Relaxed structures from a DFT study of gaseous Ga(NMe3); name: (trimethylamine)gallium

They can include metastable forms and fragments. An ion may have rearranged or come apart. Learned potentials proposed many of the starting structures.

The neutral form of Ga(NMe3) (3 C, 1 Ga, 9 H and 1 N atoms, doublet), relaxed in ωB97X-D3(BJ):
14
pbc="F F F"
Ga -2.32 -1.217 0.204
C 0.548 -0.349 1.255
N -0.251 -0.104 0.054
C -0.455 1.327 -0.168
C 0.34 -0.746 -1.118
H 1.558 0.099 1.171
H 0.04 0.083 2.129
H 0.641 -1.432 1.416
H -1.097 1.471 -1.048
H -0.966 1.765 0.702
H 0.505 1.858 -0.321
H -0.315 -0.588 -1.989
H 1.344 -0.34 -1.35
H 0.428 -1.828 -0.936

The cation of Ga(NMe3) (3 C, 1 Ga, 9 H and 1 N atoms, charge +1, singlet), relaxed in ωB97X-D3(BJ):
14
pbc="F F F"
Ga -2.209 -1.037 0.333
C 0.528 -0.371 1.26
N -0.271 -0.127 0.041
C -0.485 1.318 -0.179
C 0.348 -0.764 -1.14
H 1.532 0.075 1.167
H 0.025 0.076 2.131
H 0.639 -1.454 1.423
H -1.117 1.47 -1.067
H -0.983 1.759 0.698
H 0.474 1.837 -0.336
H -0.286 -0.603 -2.025
H 1.343 -0.334 -1.34
H 0.461 -1.844 -0.966
